Relaxed surfaces of Ni8Ga3LiO16 (Pm)

Miller indices refer to the conventional cell with roughly a = 5.7 Å, b = 5.8 Å, c = 8.1 Å, beta = 90.2°. A slab's termination, or an adsorbate's site, needn't be the most stable one. Unless it was free, the lattice is the bulk crystal's, which may come from another functional.

A (001) slab (6 Ga, 2 Li, 16 Ni and 32 O atoms, net moment 12 μB), relaxed in r2SCAN with the first 28 atoms held:
56
Lattice="5.7577 0 0 0 5.7828 0 0 0 29.1626" pbc="T T F"
O 1.618 2.891 5.846
O 4.128 2.891 5.844
Ni 2.866 1.449 5.945
Ni 2.866 4.334 5.945
O 1.659 0 6.043
O 4.055 0 5.961
Ga 5.753 2.891 6.78
Ni 1.469 0 7.911
Ni 4.326 0 7.856
O 2.88 1.332 7.918
O 0.018 1.362 7.924
O 0.018 4.421 7.924
O 2.88 4.451 7.918
Ga 2.788 2.891 8.89
O 4.468 0 9.838
O 1.432 0 9.87
Ni 5.754 1.455 9.887
O 1.262 2.891 9.875
O 4.292 2.891 9.911
Ni 5.754 4.327 9.887
Ga 2.942 0 10.953
O 5.617 1.543 11.763
O 5.617 4.24 11.763
Li 1.415 2.891 11.877
Ni 4.284 2.891 11.876
O 2.916 1.543 11.992
O 2.916 4.24 11.992
Ni 5.686 0 12.824
O 1.405 0 13.891
O 4.102 0 13.912
Ni 2.836 1.444 13.88
O 1.571 2.891 13.91
O 4.279 2.891 13.851
Ni 2.836 4.339 13.88
Ga 0.021 2.891 14.932
O 2.832 1.359 15.791
O 2.832 4.424 15.791
Ni 1.384 0 15.888
Ni 4.273 0 15.939
O 5.711 1.377 16.045
O 5.711 4.405 16.045
Ga 2.802 2.891 16.84
O 1.252 0 17.912
Ni 5.722 1.496 17.938
O 1.332 2.891 17.934
O 4.344 2.891 17.889
Ni 5.722 4.287 17.938
O 4.335 0 18.019
Ga 2.66 0 19.027
O 5.682 1.605 19.807
O 5.682 4.178 19.807
Li 1.594 2.891 19.941
Ni 4.319 2.891 19.883
O 3.094 1.448 20.144
O 3.094 4.334 20.144
Ni 4.716 0 20.174

A (001) slab (6 Ga, 2 Li, 16 Ni and 32 O atoms, net moment 12 μB), relaxed in r2SCAN with the first 28 atoms held:
56
Lattice="5.7577 0 0 0 5.7828 0 0 0 29.1626" pbc="T T F"
Ni 4.717 0 6.473
O 3.089 1.45 6.519
O 3.089 4.333 6.519
Li 1.57 2.891 6.705
O 5.672 1.605 6.848
Ni 4.313 2.891 6.779
O 5.672 4.178 6.848
Ga 2.673 0 7.634
O 4.366 0 8.656
Ni 5.71 1.489 8.729
O 1.274 2.891 8.713
Ni 5.71 4.294 8.729
O 1.282 0 8.754
O 4.303 2.891 8.767
Ga 2.757 2.891 9.776
O 5.739 1.368 10.649
O 5.739 4.414 10.649
Ni 1.406 0 10.749
Ni 4.284 0 10.759
O 2.825 1.367 10.867
O 2.825 4.416 10.867
Ga 0.032 2.891 11.738
O 4.089 0 12.744
O 1.396 0 12.755
Ni 2.831 1.448 12.785
O 1.579 2.891 12.767
O 4.287 2.891 12.824
Ni 2.831 4.335 12.785
Ni 5.683 0 13.815
O 2.927 1.535 14.692
O 2.927 4.248 14.692
Li 1.414 2.891 14.761
Ni 4.304 2.891 14.762
O 5.623 1.53 14.868
O 5.623 4.253 14.868
Ga 2.959 0 15.741
O 1.277 2.891 16.733
O 4.348 2.891 16.678
O 1.427 0 16.849
Ni 0.019 1.465 16.779
Ni 0.019 4.318 16.779
O 4.486 0 16.889
Ga 2.822 2.891 17.707
O 2.91 1.349 18.722
O 2.91 4.434 18.722
Ni 1.487 0 18.767
Ni 4.34 0 18.794
O 0.031 1.37 18.767
O 0.031 4.413 18.767
Ga 0.024 2.891 19.902
O 1.701 0 20.62
O 4.108 0 20.636
Ni 2.904 1.455 20.702
Ni 2.904 4.328 20.702
O 1.656 2.891 20.83
O 4.156 2.891 20.837

A (001) slab with OH added as an adsorbate (12 Ga, 1 H, 4 Li, 32 Ni and 65 O atoms, net moment 25 μB), relaxed in r2SCAN with the first 56 atoms held:
114
Lattice="5.7577 5.7828 0 -5.7577 5.7828 0 0 0 29.1626" pbc="T T F"
O -1.63 2.891 5.844
O 1.618 2.891 5.846
O -1.63 8.674 5.844
O 1.618 8.674 5.846
Ni -2.892 4.334 5.945
Ni 2.866 4.334 5.945
Ni -2.892 7.232 5.945
Ni 2.866 7.232 5.945
O -4.099 5.783 6.043
O -1.703 5.783 5.961
O 1.659 5.783 6.043
O 4.055 5.783 5.961
Ga -0.005 2.891 6.78
Ga -0.005 8.674 6.78
O 0.018 1.362 7.924
O 0.018 4.421 7.924
O -2.877 4.451 7.918
O 2.88 4.451 7.918
Ni -4.288 5.783 7.911
Ni -1.432 5.783 7.856
Ni 1.469 5.783 7.911
Ni 4.326 5.783 7.856
O -2.877 7.115 7.918
O 0.018 7.145 7.924
O 2.88 7.115 7.918
O 0.018 10.204 7.924
Ga 2.788 2.891 8.89
Ga 2.788 8.674 8.89
O -1.289 5.783 9.838
O 4.468 5.783 9.838
Ni -0.003 1.455 9.887
O -1.466 2.891 9.911
O 1.262 2.891 9.875
Ni -0.003 4.327 9.887
O -4.326 5.783 9.87
O 1.432 5.783 9.87
Ni -0.003 7.238 9.887
O -1.466 8.674 9.911
O 1.262 8.674 9.875
Ni -0.003 10.11 9.887
Ga -2.816 5.783 10.953
Ga 2.942 5.783 10.953
O -0.141 1.543 11.763
O -0.141 4.24 11.763
O -0.141 7.326 11.763
O -0.141 10.023 11.763
Ni -1.474 2.891 11.876
Li 1.415 2.891 11.877
Ni -1.474 8.674 11.876
Li 1.415 8.674 11.877
O -2.842 4.24 11.992
O 2.916 4.24 11.992
O -2.842 7.326 11.992
O 2.916 7.326 11.992
Ni -0.072 5.783 12.824
Ni 5.686 5.783 12.824
O -1.48 2.891 13.852
O 1.569 2.892 13.911
Ni -2.923 4.339 13.882
Ni 2.835 4.338 13.878
O -4.354 5.783 13.895
O -1.656 5.783 13.911
O 1.404 5.783 13.888
O 4.101 5.783 13.911
Ni -2.923 7.226 13.882
Ni 2.835 7.227 13.878
O -1.48 8.674 13.852
O 1.569 8.674 13.911
Ga 0.02 2.887 14.932
Ga 0.019 8.678 14.933
O -2.925 4.426 15.799
O 2.83 4.423 15.787
O -2.925 7.14 15.799
O 2.83 7.142 15.787
Ni -4.369 5.783 15.898
Ni -1.481 5.783 15.929
Ni 1.384 5.783 15.885
Ni 4.273 5.783 15.937
O -0.042 1.374 16.045
O -0.052 4.407 16.041
O -0.052 7.159 16.043
O -0.042 10.191 16.046
Ga 2.795 2.893 16.839
Ga 2.794 8.672 16.84
Ni -0.036 1.489 17.939
O -1.424 2.88 17.881
O 1.313 2.896 17.923
Ni -0.036 4.278 17.924
O -4.49 5.782 17.926
O 1.261 5.782 17.9
Ni -0.036 7.287 17.927
O -1.423 8.686 17.881
O 1.314 8.668 17.926
Ni -0.035 10.076 17.94
O 4.345 5.783 18.012
O -1.381 5.784 18.141
Ga 2.668 5.785 19.01
Ga -3.107 5.789 19.089
O -0.088 1.605 19.804
O -0.084 4.155 19.771
O -0.089 7.406 19.778
O -0.087 9.959 19.805
Ni -1.46 2.888 19.875
Ni -1.463 8.68 19.876
Li 1.586 2.885 19.962
Li 1.589 8.687 19.961
O -2.71 4.286 20.108
O 3.087 4.348 20.141
O 3.083 7.225 20.14
O -2.725 7.296 20.102
Ni -0.94 5.78 20.151
Ni 4.708 5.782 20.19
O -0.617 5.779 21.889
H 0.339 5.849 22.015

A (001) slab with OH added as an adsorbate (12 Ga, 1 H, 4 Li, 32 Ni and 65 O atoms, net moment 23 μB), relaxed in r2SCAN with the first 56 atoms held:
114
Lattice="5.7577 5.7828 0 -5.7577 5.7828 0 0 0 29.1626" pbc="T T F"
O -2.669 4.333 6.519
O 3.089 4.333 6.519
Ni -1.041 5.783 6.473
Ni 4.717 5.783 6.473
O -2.669 7.232 6.519
O 3.089 7.232 6.519
Li 1.57 2.891 6.705
Li 1.57 8.674 6.705
O -0.086 1.605 6.848
Ni -1.445 2.891 6.779
O -0.086 4.178 6.848
O -0.086 7.387 6.848
Ni -1.445 8.674 6.779
O -0.086 9.961 6.848
Ga -3.085 5.783 7.634
Ga 2.673 5.783 7.634
Ni -0.048 1.489 8.729
O 1.274 2.891 8.713
Ni -0.048 4.294 8.729
O -1.391 5.783 8.656
O 4.366 5.783 8.656
Ni -0.048 7.271 8.729
O 1.274 8.674 8.713
Ni -0.048 10.077 8.729
O -1.454 2.891 8.767
O -4.476 5.783 8.754
O 1.282 5.783 8.754
O -1.454 8.674 8.767
Ga 2.757 2.891 9.776
Ga 2.757 8.674 9.776
O -0.018 1.368 10.649
O -0.018 4.414 10.649
O -0.018 7.151 10.649
O -0.018 10.197 10.649
Ni -4.352 5.783 10.749
Ni 1.406 5.783 10.749
Ni -1.474 5.783 10.759
Ni 4.284 5.783 10.759
O -2.933 4.416 10.867
O 2.825 4.416 10.867
O -2.933 7.149 10.867
O 2.825 7.149 10.867
Ga 0.032 2.891 11.738
Ga 0.032 8.674 11.738
O -1.669 5.783 12.744
O 4.089 5.783 12.744
O -1.47 2.891 12.824
O 1.579 2.891 12.767
Ni -2.927 4.335 12.785
Ni 2.831 4.335 12.785
O -4.362 5.783 12.755
O 1.396 5.783 12.755
Ni -2.927 7.231 12.785
Ni 2.831 7.231 12.785
O -1.47 8.674 12.824
O 1.579 8.674 12.767
Ni -0.074 5.784 13.816
Ni 5.683 5.783 13.817
O -2.83 4.245 14.691
O 2.925 4.247 14.692
O -2.836 7.316 14.688
O 2.926 7.317 14.694
Ni -1.453 2.892 14.759
Li 1.416 2.892 14.766
Ni -1.458 8.674 14.77
Li 1.411 8.673 14.761
O -0.134 1.535 14.862
O -0.134 4.255 14.87
O -0.14 7.314 14.868
O -0.135 10.038 14.879
Ga -2.799 5.783 15.735
Ga 2.957 5.781 15.74
O -1.409 2.892 16.672
O 1.288 2.889 16.746
O -1.415 8.668 16.705
O 1.273 8.687 16.733
Ni 0.022 1.463 16.775
Ni 0.02 4.316 16.781
O 1.425 5.785 16.847
Ni 0.017 7.246 16.777
Ni 0.015 10.1 16.781
O -4.323 5.791 16.852
O -1.283 5.784 16.891
O 4.489 5.774 16.884
Ga 2.821 2.899 17.738
Ga 2.822 8.691 17.701
O -2.847 4.458 18.719
O 2.903 4.476 18.715
O 2.912 7.165 18.722
O 0.027 1.343 18.771
O 0.023 4.386 18.758
Ni -4.269 5.782 18.763
Ni -1.421 5.778 18.79
Ni 1.486 5.787 18.764
Ni 4.339 5.786 18.791
O 0.034 7.119 18.774
O -2.85 7.178 18.821
O 0.038 10.174 18.751
Ga 0.009 2.878 19.891
Ga 0.031 8.661 19.894
O -4.072 5.78 20.591
O -1.645 5.778 20.609
O 1.699 5.791 20.615
O 4.106 5.79 20.632
Ni -2.856 4.336 20.713
Ni 2.902 4.331 20.695
Ni -2.86 7.221 20.741
Ni 2.902 7.242 20.7
O -1.605 2.894 20.84
O 1.65 2.891 20.806
O -1.611 8.688 20.781
O 1.656 8.678 20.826
O -2.863 7.024 22.52
H -3.672 7.471 22.806

A (001) slab with O2H added as an adsorbate (12 Ga, 1 H, 4 Li, 32 Ni and 66 O atoms, net moment 25 μB), relaxed in r2SCAN with the first 56 atoms held:
115
Lattice="5.7577 5.7828 0 -5.7577 5.7828 0 0 0 29.1626" pbc="T T F"
O -1.63 2.891 5.844
O 1.618 2.891 5.846
O -1.63 8.674 5.844
O 1.618 8.674 5.846
Ni -2.892 4.334 5.945
Ni 2.866 4.334 5.945
Ni -2.892 7.232 5.945
Ni 2.866 7.232 5.945
O -4.099 5.783 6.043
O -1.703 5.783 5.961
O 1.659 5.783 6.043
O 4.055 5.783 5.961
Ga -0.005 2.891 6.78
Ga -0.005 8.674 6.78
O 0.018 1.362 7.924
O 0.018 4.421 7.924
O -2.877 4.451 7.918
O 2.88 4.451 7.918
Ni -4.288 5.783 7.911
Ni -1.432 5.783 7.856
Ni 1.469 5.783 7.911
Ni 4.326 5.783 7.856
O -2.877 7.115 7.918
O 0.018 7.145 7.924
O 2.88 7.115 7.918
O 0.018 10.204 7.924
Ga 2.788 2.891 8.89
Ga 2.788 8.674 8.89
O -1.289 5.783 9.838
O 4.468 5.783 9.838
Ni -0.003 1.455 9.887
O -1.466 2.891 9.911
O 1.262 2.891 9.875
Ni -0.003 4.327 9.887
O -4.326 5.783 9.87
O 1.432 5.783 9.87
Ni -0.003 7.238 9.887
O -1.466 8.674 9.911
O 1.262 8.674 9.875
Ni -0.003 10.11 9.887
Ga -2.816 5.783 10.953
Ga 2.942 5.783 10.953
O -0.141 1.543 11.763
O -0.141 4.24 11.763
O -0.141 7.326 11.763
O -0.141 10.023 11.763
Ni -1.474 2.891 11.876
Li 1.415 2.891 11.877
Ni -1.474 8.674 11.876
Li 1.415 8.674 11.877
O -2.842 4.24 11.992
O 2.916 4.24 11.992
O -2.842 7.326 11.992
O 2.916 7.326 11.992
Ni -0.072 5.783 12.824
Ni 5.686 5.783 12.824
O -1.479 2.892 13.853
O 1.57 2.892 13.911
Ni -2.922 4.34 13.878
Ni 2.835 4.338 13.882
O -4.353 5.784 13.889
O -1.656 5.783 13.911
O 1.403 5.781 13.894
O 4.101 5.782 13.911
Ni -2.922 7.228 13.88
Ni 2.835 7.226 13.88
O -1.479 8.674 13.851
O 1.571 8.674 13.911
Ga 0.021 2.895 14.934
Ga 0.02 8.671 14.932
O -2.926 4.426 15.785
O 2.832 4.423 15.797
O -2.926 7.143 15.791
O 2.833 7.14 15.792
Ni -4.374 5.786 15.887
Ni -1.484 5.782 15.938
Ni 1.388 5.78 15.895
Ni 4.275 5.782 15.935
O -0.05 1.38 16.046
O -0.044 7.155 16.043
O -0.049 10.19 16.041
O -0.043 4.406 16.051
Ga 2.794 2.89 16.845
Ga 2.801 8.677 16.832
Ni -0.043 1.503 17.934
O -1.431 2.901 17.892
O 1.317 2.889 17.94
Ni -0.035 4.29 17.947
O -4.494 5.786 17.906
O 1.271 5.785 17.923
Ni -0.033 7.272 17.934
O -1.417 8.665 17.881
O 1.321 8.679 17.915
Ni -0.03 10.066 17.925
O -1.414 5.774 18.021
O 4.366 5.786 18.08
Ga -3.089 5.789 19.019
Ga 2.673 5.79 19.057
O -0.097 1.619 19.782
O -0.089 4.178 19.817
O -0.072 7.385 19.801
O -0.058 9.943 19.774
Ni -1.462 2.896 19.887
Li 1.593 8.636 19.908
Ni -1.432 8.674 19.875
Li 1.596 2.892 19.984
O 3.101 4.321 20.134
O -2.652 7.234 20.139
O 3.055 7.272 20.127
O -2.692 4.352 20.171
Ni -1.042 5.787 20.188
Ni 4.786 5.776 20.203
H -4.487 5.179 21.868
O 5.231 5.712 21.97
O -4.95 5.997 22.138

A (001) slab with O2H added as an adsorbate (12 Ga, 1 H, 4 Li, 32 Ni and 66 O atoms, net moment 23 μB), relaxed in r2SCAN with the first 56 atoms held:
115
Lattice="5.7577 5.7828 0 -5.7577 5.7828 0 0 0 29.1626" pbc="T T F"
O -2.669 4.333 6.519
O 3.089 4.333 6.519
Ni -1.041 5.783 6.473
Ni 4.717 5.783 6.473
O -2.669 7.232 6.519
O 3.089 7.232 6.519
Li 1.57 2.891 6.705
Li 1.57 8.674 6.705
O -0.086 1.605 6.848
Ni -1.445 2.891 6.779
O -0.086 4.178 6.848
O -0.086 7.387 6.848
Ni -1.445 8.674 6.779
O -0.086 9.961 6.848
Ga -3.085 5.783 7.634
Ga 2.673 5.783 7.634
Ni -0.048 1.489 8.729
O 1.274 2.891 8.713
Ni -0.048 4.294 8.729
O -1.391 5.783 8.656
O 4.366 5.783 8.656
Ni -0.048 7.271 8.729
O 1.274 8.674 8.713
Ni -0.048 10.077 8.729
O -1.454 2.891 8.767
O -4.476 5.783 8.754
O 1.282 5.783 8.754
O -1.454 8.674 8.767
Ga 2.757 2.891 9.776
Ga 2.757 8.674 9.776
O -0.018 1.368 10.649
O -0.018 4.414 10.649
O -0.018 7.151 10.649
O -0.018 10.197 10.649
Ni -4.352 5.783 10.749
Ni 1.406 5.783 10.749
Ni -1.474 5.783 10.759
Ni 4.284 5.783 10.759
O -2.933 4.416 10.867
O 2.825 4.416 10.867
O -2.933 7.149 10.867
O 2.825 7.149 10.867
Ga 0.032 2.891 11.738
Ga 0.032 8.674 11.738
O -1.669 5.783 12.744
O 4.089 5.783 12.744
O -1.47 2.891 12.824
O 1.579 2.891 12.767
Ni -2.927 4.335 12.785
Ni 2.831 4.335 12.785
O -4.362 5.783 12.755
O 1.396 5.783 12.755
Ni -2.927 7.231 12.785
Ni 2.831 7.231 12.785
O -1.47 8.674 12.824
O 1.579 8.674 12.767
Ni -0.073 5.781 13.817
Ni 5.683 5.782 13.817
O -2.836 4.25 14.689
O 2.926 4.249 14.695
O -2.83 7.321 14.691
O 2.926 7.319 14.692
Ni -1.458 2.891 14.769
Li 1.411 2.891 14.759
Ni -1.453 8.674 14.761
Li 1.418 8.673 14.77
O -0.135 1.525 14.88
O -0.14 4.25 14.866
O -0.134 7.31 14.871
O -0.134 10.029 14.862
Ga -2.799 5.783 15.734
Ga 2.958 5.785 15.742
O -1.414 2.895 16.7
O 1.274 2.876 16.733
O -1.409 8.672 16.675
O 1.289 8.674 16.746
Ni 0.015 1.467 16.783
Ni 0.019 4.319 16.777
O 1.426 5.781 16.85
Ni 0.02 7.25 16.782
Ni 0.022 10.102 16.775
O -4.324 5.778 16.851
O -1.283 5.782 16.891
O 4.49 5.794 16.887
Ga 2.822 2.869 17.706
Ga 2.823 8.661 17.736
O 2.917 4.394 18.727
O -2.857 7.102 18.726
O 2.902 7.085 18.718
O 0.03 1.404 18.753
O -2.839 4.381 18.812
O 0.043 4.449 18.777
Ni -4.27 5.783 18.758
Ni -1.421 5.785 18.785
Ni 1.488 5.778 18.767
Ni 4.342 5.781 18.795
O 0.018 7.182 18.759
O 0.036 10.232 18.774
Ga 0.032 2.909 19.902
Ga 0.019 8.689 19.901
O -4.069 5.774 20.584
O -1.632 5.784 20.598
O 1.701 5.774 20.617
O 4.108 5.777 20.639
Ni 2.904 4.322 20.704
Ni -2.848 7.221 20.734
Ni 2.904 7.238 20.7
O -1.602 2.884 20.816
O 1.654 2.885 20.845
Ni -2.848 4.358 20.752
O -1.598 8.677 20.847
O 1.66 8.671 20.803
O -2.819 4.531 22.572
H -4.012 5.886 23.047
O -3.044 5.856 22.955

A (001) slab (12 Ga, 4 Li, 32 Ni and 64 O atoms, net moment 24 μB), relaxed in r2SCAN with the first 56 atoms held:
112
Lattice="5.7577 5.7828 0 -5.7577 5.7828 0 0 0 29.1626" pbc="T T F"
O -1.63 2.891 5.844
O 1.618 2.891 5.846
O -1.63 8.674 5.844
O 1.618 8.674 5.846
Ni -2.892 4.334 5.945
Ni 2.866 4.334 5.945
Ni -2.892 7.232 5.945
Ni 2.866 7.232 5.945
O -4.099 5.783 6.043
O -1.703 5.783 5.961
O 1.659 5.783 6.043
O 4.055 5.783 5.961
Ga -0.005 2.891 6.78
Ga -0.005 8.674 6.78
O 0.018 1.362 7.924
O 0.018 4.421 7.924
O -2.877 4.451 7.918
O 2.88 4.451 7.918
Ni -4.288 5.783 7.911
Ni -1.432 5.783 7.856
Ni 1.469 5.783 7.911
Ni 4.326 5.783 7.856
O -2.877 7.115 7.918
O 0.018 7.145 7.924
O 2.88 7.115 7.918
O 0.018 10.204 7.924
Ga 2.788 2.891 8.89
Ga 2.788 8.674 8.89
O -1.289 5.783 9.838
O 4.468 5.783 9.838
Ni -0.003 1.455 9.887
O -1.466 2.891 9.911
O 1.262 2.891 9.875
Ni -0.003 4.327 9.887
O -4.326 5.783 9.87
O 1.432 5.783 9.87
Ni -0.003 7.238 9.887
O -1.466 8.674 9.911
O 1.262 8.674 9.875
Ni -0.003 10.11 9.887
Ga -2.816 5.783 10.953
Ga 2.942 5.783 10.953
O -0.141 1.543 11.763
O -0.141 4.24 11.763
O -0.141 7.326 11.763
O -0.141 10.023 11.763
Ni -1.474 2.891 11.876
Li 1.415 2.891 11.877
Ni -1.474 8.674 11.876
Li 1.415 8.674 11.877
O -2.842 4.24 11.992
O 2.916 4.24 11.992
O -2.842 7.326 11.992
O 2.916 7.326 11.992
Ni -0.072 5.783 12.824
Ni 5.686 5.783 12.824
O -1.478 2.891 13.851
O 1.572 2.891 13.91
Ni -2.922 4.339 13.88
Ni 2.836 4.339 13.88
O -4.355 5.783 13.892
O -1.656 5.783 13.913
O 1.405 5.783 13.891
O 4.102 5.783 13.911
Ni -2.922 7.227 13.88
Ni 2.836 7.227 13.88
O -1.478 8.674 13.851
O 1.572 8.674 13.911
Ga 0.022 2.89 14.933
Ga 0.021 8.675 14.933
O -2.925 4.423 15.792
O 2.834 4.424 15.791
O -2.926 7.142 15.792
O 2.834 7.142 15.791
Ni -4.374 5.783 15.889
Ni -1.485 5.782 15.94
Ni 1.385 5.782 15.888
Ni 4.273 5.783 15.94
O -0.047 1.378 16.047
O -0.045 4.404 16.045
O -0.045 7.16 16.046
O -0.047 10.188 16.046
Ga 2.801 2.892 16.841
Ga 2.804 8.674 16.842
Ni -0.035 1.494 17.941
O -1.412 2.886 17.892
O 1.331 2.895 17.935
Ni -0.034 4.287 17.939
O -4.504 5.787 17.914
O 1.256 5.784 17.912
Ni -0.034 7.278 17.939
O -1.415 8.671 17.89
O 1.333 8.678 17.936
Ni -0.035 10.071 17.94
O -1.418 5.777 18.02
O 4.337 5.78 18.022
Ga -3.096 5.779 19.028
Ga 2.66 5.78 19.03
O -0.073 1.604 19.811
O -0.074 4.177 19.809
O -0.073 7.387 19.808
O -0.074 9.959 19.811
Ni -1.437 2.889 19.885
Li 1.591 2.889 19.938
Ni -1.437 8.672 19.883
Li 1.595 8.674 19.941
O -2.663 4.331 20.144
O 3.094 4.331 20.146
O -2.661 7.228 20.143
O 3.097 7.228 20.147
Ni -1.039 5.782 20.176
Ni 4.716 5.782 20.18
